Relaxed structures from a DFT study of Co(CH3N(CH2)CH2CH2N(CH3)CH3) adsorbed on Si-terminated CoSi2(111)

They can include metastable forms and reference structures, such as a clean host or a free molecule. Learned potentials proposed many of the starting structures, and made any amorphous part.

A slab (C6Co37H15N2Si72), relaxed in rev-vdW-DF2 with the first 54 atoms held:
132
Lattice="11.3475 0 0 -5.6737 9.8272 0 0 0 27.5" pbc="T T F"
Si 0 2.184 6
Si 3.783 2.184 6
Si 7.565 2.184 6
Si -1.891 5.46 6
Si 1.891 5.46 6
Si 5.674 5.46 6
Si -3.782 8.735 6
Si 0 8.735 6
Si 3.783 8.735 6
Co 1.891 1.092 6.772
Co 5.674 1.092 6.772
Co 9.456 1.092 6.772
Co 0 4.368 6.772
Co 3.783 4.368 6.772
Co 7.565 4.368 6.772
Co -1.891 7.643 6.772
Co 1.891 7.643 6.772
Co 5.674 7.643 6.772
Si 0 0 7.544
Si 3.783 0 7.544
Si 7.565 0 7.544
Si -1.891 3.276 7.544
Si 1.891 3.276 7.544
Si 5.674 3.276 7.544
Si -3.783 6.552 7.544
Si 0 6.552 7.544
Si 3.783 6.552 7.544
Si 1.891 1.092 9.088
Si 5.674 1.092 9.088
Si 9.456 1.092 9.088
Si 0 4.368 9.088
Si 3.783 4.368 9.088
Si 7.565 4.368 9.088
Si -1.891 7.643 9.088
Si 1.891 7.643 9.088
Si 5.674 7.643 9.088
Co 0 0 9.861
Co 3.783 0 9.861
Co 7.565 0 9.861
Co -1.891 3.276 9.861
Co 1.891 3.276 9.861
Co 5.674 3.276 9.861
Co -3.783 6.552 9.861
Co 0 6.552 9.861
Co 3.783 6.552 9.861
Si 0 2.184 10.633
Si 3.783 2.184 10.633
Si 7.565 2.184 10.633
Si -1.891 5.46 10.633
Si 1.891 5.46 10.633
Si 5.674 5.46 10.633
Si -3.782 8.735 10.633
Si 0 8.735 10.633
Si 3.783 8.735 10.633
Si -1.864 3.258 12.184
Si 1.93 3.262 12.182
Si 5.704 3.261 12.195
Si -3.754 6.528 12.199
Si 0.035 6.529 12.196
Si 3.816 6.528 12.195
Si -5.641 9.805 12.186
Si -1.86 9.81 12.192
Si 1.924 9.808 12.19
Co 0.034 2.172 12.917
Co 3.812 2.173 12.938
Co 7.59 2.173 12.94
Co -1.867 5.437 12.944
Co 1.927 5.439 12.945
Co -3.756 8.714 12.939
Co 0.029 8.719 12.935
Co 3.816 8.712 12.937
Co 5.699 5.442 12.954
Si 1.926 1.074 13.71
Si 5.699 1.08 13.711
Si 9.471 1.072 13.691
Si 0.026 4.361 13.711
Si 3.805 4.352 13.742
Si 7.584 4.354 13.733
Si -1.867 7.627 13.711
Si 1.916 7.633 13.71
Si 5.697 7.629 13.734
Si 0.028 2.16 15.163
Si 3.806 2.164 15.251
Si 7.593 2.158 15.26
Si -1.858 5.434 15.259
Si 1.91 5.447 15.263
Si 5.691 5.445 15.271
Si -3.751 8.721 15.252
Si 0.03 8.724 15.262
Si 3.802 8.731 15.258
Co 1.918 1.08 16.017
Co 5.7 1.079 16.013
Co 9.492 1.082 15.978
Co 0.034 4.324 16.011
Co -1.872 7.621 16.014
Co 1.921 7.646 16.012
Co 3.787 4.35 16.07
Co 7.589 4.354 16.055
Co 5.697 7.634 16.056
Si 0.021 6.532 16.645
Si 5.687 3.263 16.68
Si 9.443 3.266 16.733
Si -3.762 6.544 16.703
Si 3.794 6.549 16.701
Si -5.644 9.807 16.692
Si -1.865 9.81 16.683
Si 7.593 0.018 16.776
Si 1.943 3.25 16.795
Co -0.006 2.216 17.522
H 3.969 9.391 18.789
H 0.368 8.454 19.012
N 7.619 0.032 19.069
H 1.999 7.744 19.097
H 7.052 2.086 19.189
H 9.031 2.236 19.197
H 5.732 0.92 19.266
C 0.117 2.998 19.298
N -0.343 1.657 19.402
C 9.035 0.085 19.548
H -0.62 3.77 19.539
C 1.364 8.559 19.466
C 6.761 1.111 19.597
H 1.595 0.91 19.706
H 1.111 3.173 19.722
H -5.351 9.5 19.739
C 9.583 1.497 19.789
C 0.573 0.698 20.044
H 3.424 9.328 20.485
H 1.278 8.508 20.567
H 6.799 1.132 20.702
H 9.486 1.768 20.858
H 0.506 0.79 21.143

A slab (C6Co37H15N2Si72), relaxed in rev-vdW-DF2 with the first 54 atoms held:
132
Lattice="11.3475 0 0 -5.6737 9.8272 0 0 0 27.5" pbc="T T F"
Si 0 2.184 6
Si 3.783 2.184 6
Si 7.565 2.184 6
Si -1.891 5.46 6
Si 1.891 5.46 6
Si 5.674 5.46 6
Si -3.782 8.735 6
Si 0 8.735 6
Si 3.783 8.735 6
Co 1.891 1.092 6.772
Co 5.674 1.092 6.772
Co 9.456 1.092 6.772
Co 0 4.368 6.772
Co 3.783 4.368 6.772
Co 7.565 4.368 6.772
Co -1.891 7.643 6.772
Co 1.891 7.643 6.772
Co 5.674 7.643 6.772
Si 0 0 7.544
Si 3.783 0 7.544
Si 7.565 0 7.544
Si -1.891 3.276 7.544
Si 1.891 3.276 7.544
Si 5.674 3.276 7.544
Si -3.783 6.552 7.544
Si 0 6.552 7.544
Si 3.783 6.552 7.544
Si 1.891 1.092 9.088
Si 5.674 1.092 9.088
Si 9.456 1.092 9.088
Si 0 4.368 9.088
Si 3.783 4.368 9.088
Si 7.565 4.368 9.088
Si -1.891 7.643 9.088
Si 1.891 7.643 9.088
Si 5.674 7.643 9.088
Co 0 0 9.861
Co 3.783 0 9.861
Co 7.565 0 9.861
Co -1.891 3.276 9.861
Co 1.891 3.276 9.861
Co 5.674 3.276 9.861
Co -3.783 6.552 9.861
Co 0 6.552 9.861
Co 3.783 6.552 9.861
Si 0 2.184 10.633
Si 3.783 2.184 10.633
Si 7.565 2.184 10.633
Si -1.891 5.46 10.633
Si 1.891 5.46 10.633
Si 5.674 5.46 10.633
Si -3.782 8.735 10.633
Si 0 8.735 10.633
Si 3.783 8.735 10.633
Si -1.86 3.27 12.175
Si 1.916 3.256 12.194
Si 5.703 3.256 12.194
Si -3.755 6.54 12.179
Si 0.033 6.537 12.179
Si 3.807 6.529 12.191
Si -5.643 9.812 12.199
Si -1.866 9.807 12.194
Si 1.919 9.808 12.194
Co 3.804 2.167 12.932
Co 7.599 2.171 12.944
Co 1.909 5.441 12.936
Co -1.862 5.465 12.935
Co 5.702 5.451 12.934
Co 0.022 8.718 12.942
Co 3.806 8.71 12.943
Co 0.019 2.179 12.957
Co -3.755 8.715 12.96
Si 1.903 1.081 13.716
Si 5.695 1.08 13.703
Si 9.479 1.079 13.699
Si 0.028 4.35 13.737
Si 7.577 4.348 13.704
Si 3.802 4.357 13.7
Si 1.902 7.622 13.712
Si 5.696 7.63 13.718
Si -1.864 7.648 13.75
Si -1.875 5.423 15.14
Si 3.808 2.162 15.245
Si 5.722 5.42 15.245
Si 0.012 2.199 15.295
Si 7.596 2.168 15.272
Si 1.887 5.42 15.257
Si -3.719 8.702 15.277
Si 0.014 8.714 15.261
Si 3.788 8.685 15.252
Co 9.482 1.043 15.99
Co 1.907 1.069 16.016
Co 5.703 1.069 16.003
Co 7.607 4.331 16.006
Co 3.807 4.352 15.994
Co 1.864 7.587 16.028
Co 5.71 7.614 16.031
Co 0.001 4.375 16.07
Co -1.816 7.613 16.097
Si 3.806 6.529 16.62
Si 1.912 9.791 16.649
Si 3.808 0 16.675
Si 1.914 3.266 16.669
Si 5.687 3.253 16.651
Si -5.657 9.798 16.655
Si 7.537 6.572 16.795
Si 9.459 3.167 16.898
Si 0.115 6.548 17.104
Co -1.9 5.514 17.351
C -1.764 3.168 18.832
H 7.203 4.194 18.96
H 2.335 7.819 18.984
H -0.717 2.939 19.084
N -2.083 4.598 19.199
H 2.6 6.069 19.191
H 0.66 4.589 19.32
N 0.577 6.685 19.285
H 0.19 8.746 19.292
H 8.93 2.468 19.382
C 2.012 6.93 19.539
H -1.255 7.736 19.492
C 7.87 4.651 19.7
H 7.568 5.697 19.845
C -0.2 7.84 19.778
C 0.237 5.388 19.953
C -1.217 5.11 20.289
H 2.18 7.075 20.622
H 7.795 4.101 20.659
H -1.695 6.015 20.692
H 0.782 5.371 20.916
H -0.101 7.943 20.874
H -1.225 4.362 21.107

A slab (C6Co37H15N2Si72), relaxed in rev-vdW-DF2 with the first 54 atoms held:
132
Lattice="11.3475 0 0 -5.6737 9.8272 0 0 0 27.5" pbc="T T F"
Si 0 2.184 6
Si 3.783 2.184 6
Si 7.565 2.184 6
Si -1.891 5.46 6
Si 1.891 5.46 6
Si 5.674 5.46 6
Si -3.782 8.735 6
Si 0 8.735 6
Si 3.783 8.735 6
Co 1.891 1.092 6.772
Co 5.674 1.092 6.772
Co 9.456 1.092 6.772
Co 0 4.368 6.772
Co 3.783 4.368 6.772
Co 7.565 4.368 6.772
Co -1.891 7.643 6.772
Co 1.891 7.643 6.772
Co 5.674 7.643 6.772
Si 0 0 7.544
Si 3.783 0 7.544
Si 7.565 0 7.544
Si -1.891 3.276 7.544
Si 1.891 3.276 7.544
Si 5.674 3.276 7.544
Si -3.783 6.552 7.544
Si 0 6.552 7.544
Si 3.783 6.552 7.544
Si 1.891 1.092 9.088
Si 5.674 1.092 9.088
Si 9.456 1.092 9.088
Si 0 4.368 9.088
Si 3.783 4.368 9.088
Si 7.565 4.368 9.088
Si -1.891 7.643 9.088
Si 1.891 7.643 9.088
Si 5.674 7.643 9.088
Co 0 0 9.861
Co 3.783 0 9.861
Co 7.565 0 9.861
Co -1.891 3.276 9.861
Co 1.891 3.276 9.861
Co 5.674 3.276 9.861
Co -3.783 6.552 9.861
Co 0 6.552 9.861
Co 3.783 6.552 9.861
Si 0 2.184 10.633
Si 3.783 2.184 10.633
Si 7.565 2.184 10.633
Si -1.891 5.46 10.633
Si 1.891 5.46 10.633
Si 5.674 5.46 10.633
Si -3.782 8.735 10.633
Si 0 8.735 10.633
Si 3.783 8.735 10.633
Si 1.923 3.246 12.191
Si -1.859 3.261 12.187
Si 5.699 3.262 12.185
Si -3.755 6.534 12.192
Si 0.034 6.543 12.193
Si 3.804 6.54 12.191
Si -5.648 9.813 12.19
Si -1.858 9.814 12.192
Si 1.919 9.822 12.175
Co 0.024 2.166 12.941
Co 7.588 2.179 12.932
Co -1.855 5.448 12.94
Co 1.916 5.428 12.934
Co 5.686 5.448 12.944
Co -3.759 8.722 12.936
Co 3.804 8.731 12.947
Co 3.817 2.167 12.95
Co 0.031 8.735 12.954
Si 1.914 1.082 13.71
Si 5.703 1.083 13.735
Si 9.472 1.081 13.718
Si 0.016 4.346 13.718
Si 3.803 4.349 13.726
Si 7.584 4.371 13.696
Si -1.868 7.637 13.7
Si 1.913 7.627 13.671
Si 5.69 7.635 13.704
Si 7.592 2.208 15.207
Si 1.908 5.388 15.237
Si -3.76 8.734 15.249
Si 0.014 2.16 15.251
Si 3.833 2.169 15.264
Si -1.875 5.447 15.256
Si 5.692 5.447 15.258
Si 0.043 8.745 15.28
Si 3.785 8.737 15.27
Co 1.91 7.559 15.936
Co 1.919 1.089 16.012
Co 9.428 1.096 16.029
Co 0.002 4.336 16.037
Co 7.58 4.36 15.993
Co -1.857 7.647 15.999
Co 5.682 7.648 16.004
Co 5.774 1.108 16.059
Co 3.806 4.345 16.051
Si -3.765 6.571 16.616
Si 0.012 0.008 16.677
Si 3.81 0.003 16.653
Si -1.866 3.253 16.715
Si 1.9 3.265 16.696
Si 0.016 6.528 16.652
Si 3.799 6.537 16.659
Si 5.654 3.296 16.781
Si 1.924 9.712 16.766
Co 7.536 2.429 17.727
H -2.298 5.237 18.66
C 2.076 9.495 18.663
H 5.345 0.407 18.945
H 6.645 5.411 18.882
H 3.136 9.302 18.888
H 1.468 8.689 19.105
N 7.344 1.005 19.205
N 7.798 3.761 19.538
H -1.427 3.898 19.458
C -2.3 4.56 19.524
C 5.957 0.891 19.715
H 5.716 4.148 19.726
C 6.665 4.699 19.717
H 9.282 1.459 19.848
H 5.516 1.875 19.908
C 8.266 1.455 20.272
H -2.233 5.164 20.451
H 5.947 0.28 20.638
C 7.857 2.839 20.714
H 6.778 5.258 20.666
H 8.244 0.748 21.126
H 6.867 2.808 21.188
H 8.56 3.231 21.47

A slab (C6Co37H15N2Si72), relaxed in rev-vdW-DF2 with the first 54 atoms held:
132
Lattice="11.3475 0 0 -5.6737 9.8272 0 0 0 27.5" pbc="T T F"
Si 0 2.184 6
Si 3.783 2.184 6
Si 7.565 2.184 6
Si -1.891 5.46 6
Si 1.891 5.46 6
Si 5.674 5.46 6
Si -3.782 8.735 6
Si 0 8.735 6
Si 3.783 8.735 6
Co 1.891 1.092 6.772
Co 5.674 1.092 6.772
Co 9.456 1.092 6.772
Co 0 4.368 6.772
Co 3.783 4.368 6.772
Co 7.565 4.368 6.772
Co -1.891 7.643 6.772
Co 1.891 7.643 6.772
Co 5.674 7.643 6.772
Si 0 0 7.544
Si 3.783 0 7.544
Si 7.565 0 7.544
Si -1.891 3.276 7.544
Si 1.891 3.276 7.544
Si 5.674 3.276 7.544
Si -3.783 6.552 7.544
Si 0 6.552 7.544
Si 3.783 6.552 7.544
Si 1.891 1.092 9.088
Si 5.674 1.092 9.088
Si 9.456 1.092 9.088
Si 0 4.368 9.088
Si 3.783 4.368 9.088
Si 7.565 4.368 9.088
Si -1.891 7.643 9.088
Si 1.891 7.643 9.088
Si 5.674 7.643 9.088
Co 0 0 9.861
Co 3.783 0 9.861
Co 7.565 0 9.861
Co -1.891 3.276 9.861
Co 1.891 3.276 9.861
Co 5.674 3.276 9.861
Co -3.783 6.552 9.861
Co 0 6.552 9.861
Co 3.783 6.552 9.861
Si 0 2.184 10.633
Si 3.783 2.184 10.633
Si 7.565 2.184 10.633
Si -1.891 5.46 10.633
Si 1.891 5.46 10.633
Si 5.674 5.46 10.633
Si -3.782 8.735 10.633
Si 0 8.735 10.633
Si 3.783 8.735 10.633
Si 1.933 3.256 12.194
Si 5.695 3.257 12.181
Si 9.466 3.255 12.197
Si -3.751 6.532 12.177
Si 0.039 6.549 12.199
Si 3.812 6.532 12.177
Si -5.646 9.814 12.185
Si -1.858 9.818 12.19
Si 1.91 9.825 12.192
Co 0.023 2.176 12.924
Co -1.863 5.448 12.935
Co 5.7 5.442 12.933
Co -3.749 8.717 12.919
Co 3.799 8.72 12.919
Co 3.822 2.162 12.961
Co 7.561 2.173 12.979
Co 1.935 5.443 12.951
Co 0.026 8.745 12.966
Si 1.912 1.079 13.697
Si 9.469 1.084 13.691
Si 3.808 4.341 13.743
Si 0.026 4.363 13.702
Si 7.599 4.356 13.735
Si -1.87 7.63 13.711
Si 1.914 7.63 13.709
Si 5.693 7.648 13.683
Si 5.691 1.089 13.809
Si 0.025 2.171 15.235
Si -1.87 5.445 15.245
Si 5.703 5.466 15.156
Si -3.789 8.709 15.21
Si 3.82 8.73 15.214
Si 3.812 2.175 15.274
Si 7.531 2.196 15.315
Si 1.959 5.42 15.264
Si 0.019 8.741 15.274
Co 1.913 1.075 15.999
Co 9.456 1.089 15.982
Co 0.04 4.367 16.005
Co -1.873 7.619 16.034
Co 1.912 7.624 16.023
Co 5.692 7.66 15.979
Co 3.861 4.312 16.079
Co 7.589 4.389 16.06
Co 5.65 1.105 16.278
Si -1.847 3.276 16.634
Si -1.957 9.755 16.605
Si 1.944 9.78 16.616
Si 0.002 0.014 16.66
Si 1.906 3.258 16.683
Si 0.02 6.536 16.669
Si 3.779 6.584 16.712
Si -3.735 6.599 16.804
Si 5.802 3.338 16.997
Co 5.681 5.57 17.438
C 5.261 1.271 18.311
H 4.194 1.44 18.538
H 7.819 1.553 18.524
N 5.968 2.525 18.802
H 5.602 0.408 18.91
C 7.335 2.21 19.258
H 7.945 3.118 19.334
H 3.655 6.984 19.417
H 5.866 7.808 19.436
H 4.186 3.381 19.484
H 3.299 5.246 19.454
N 5.374 5.752 19.523
H 7.234 6.731 19.815
C 5.207 3.233 19.864
C 3.954 6.026 19.862
C 6.167 6.915 19.998
H 7.284 1.691 20.231
H 6.918 4.529 20.219
C 5.824 4.563 20.292
H 5.148 2.557 20.736
H 3.834 6.083 20.961
H 5.997 7.075 21.081
H 5.577 4.731 21.36

A slab (C6Co37H15N2Si72), relaxed in rev-vdW-DF2 with the first 54 atoms held:
132
Lattice="11.3475 0 0 -5.6737 9.8272 0 0 0 27.5" pbc="T T F"
Si 0 2.184 6
Si 3.783 2.184 6
Si 7.565 2.184 6
Si -1.891 5.46 6
Si 1.891 5.46 6
Si 5.674 5.46 6
Si -3.782 8.735 6
Si 0 8.735 6
Si 3.783 8.735 6
Co 1.891 1.092 6.772
Co 5.674 1.092 6.772
Co 9.456 1.092 6.772
Co 0 4.368 6.772
Co 3.783 4.368 6.772
Co 7.565 4.368 6.772
Co -1.891 7.643 6.772
Co 1.891 7.643 6.772
Co 5.674 7.643 6.772
Si 0 0 7.544
Si 3.783 0 7.544
Si 7.565 0 7.544
Si -1.891 3.276 7.544
Si 1.891 3.276 7.544
Si 5.674 3.276 7.544
Si -3.783 6.552 7.544
Si 0 6.552 7.544
Si 3.783 6.552 7.544
Si 1.891 1.092 9.088
Si 5.674 1.092 9.088
Si 9.456 1.092 9.088
Si 0 4.368 9.088
Si 3.783 4.368 9.088
Si 7.565 4.368 9.088
Si -1.891 7.643 9.088
Si 1.891 7.643 9.088
Si 5.674 7.643 9.088
Co 0 0 9.861
Co 3.783 0 9.861
Co 7.565 0 9.861
Co -1.891 3.276 9.861
Co 1.891 3.276 9.861
Co 5.674 3.276 9.861
Co -3.783 6.552 9.861
Co 0 6.552 9.861
Co 3.783 6.552 9.861
Si 0 2.184 10.633
Si 3.783 2.184 10.633
Si 7.565 2.184 10.633
Si -1.891 5.46 10.633
Si 1.891 5.46 10.633
Si 5.674 5.46 10.633
Si -3.782 8.735 10.633
Si 0 8.735 10.633
Si 3.783 8.735 10.633
Si 5.706 3.25 12.195
Si -1.86 3.256 12.194
Si 1.927 3.254 12.197
Si -3.757 6.537 12.182
Si 0.031 6.533 12.194
Si 3.812 6.529 12.181
Si -5.639 9.814 12.18
Si -1.859 9.815 12.195
Si 1.92 9.81 12.173
Co 7.594 2.153 12.941
Co -1.866 5.445 12.944
Co 5.695 5.433 12.944
Co 0.033 8.729 12.934
Co 3.805 8.725 12.918
Co 0.033 2.165 12.951
Co 3.813 2.168 12.959
Co 1.924 5.439 12.95
Co -3.753 8.73 12.95
Si 1.915 1.078 13.732
Si 5.702 1.078 13.732
Si 9.485 1.091 13.721
Si 7.584 4.349 13.685
Si 0.024 4.352 13.711
Si 3.809 4.356 13.732
Si -1.869 7.636 13.685
Si 1.901 7.622 13.706
Si 5.704 7.622 13.677
Si 3.76 8.737 15.139
Si 0.04 8.718 15.245
Si 7.614 2.145 15.254
Si 0.019 2.158 15.271
Si 3.815 2.171 15.272
Si -1.867 5.444 15.275
Si 1.92 5.455 15.267
Si 5.713 5.465 15.275
Si -3.787 8.701 15.287
Co 5.636 7.653 15.942
Co 9.5 1.057 16.041
Co 0.037 4.347 16.016
Co 7.589 4.335 15.962
Co -1.869 7.641 15.965
Co 1.914 7.636 16.014
Co 1.906 1.071 16.056
Co 5.721 1.07 16.058
Co 3.816 4.36 16.059
Si 0.005 6.546 16.649
Si -1.862 9.82 16.628
Si -1.878 3.264 16.655
Si 1.92 3.26 16.679
Si 5.71 3.263 16.671
Si 7.566 6.545 16.727
Si 3.789 6.511 16.77
Si 1.906 9.825 16.802
Si -5.594 9.8 16.858
Co 3.843 8.699 17.447
C 7.192 6.543 18.643
H 6.265 5.95 18.713
H -2.344 8.354 18.856
H -3.356 5.957 19.15
N -4.34 7.852 19.264
H 2.109 7.236 19.462
N 3.749 8.589 19.521
H 1.656 8.957 19.458
H 4.472 6.612 19.589
H 8.974 0.814 19.689
C -3.062 8.413 19.685
H 10.704 0.434 19.807
C 2.351 8.221 19.881
H -3.183 9.47 19.967
C 9.701 0.1 20.096
C 4.617 7.539 20.164
C 6.094 7.828 20.404
H -2.632 7.854 20.549
H 6.199 8.79 20.928
H 2.24 8.197 20.982
H 6.424 7.052 21.137
H 9.616 0.074 21.2
H 4.199 7.36 21.174
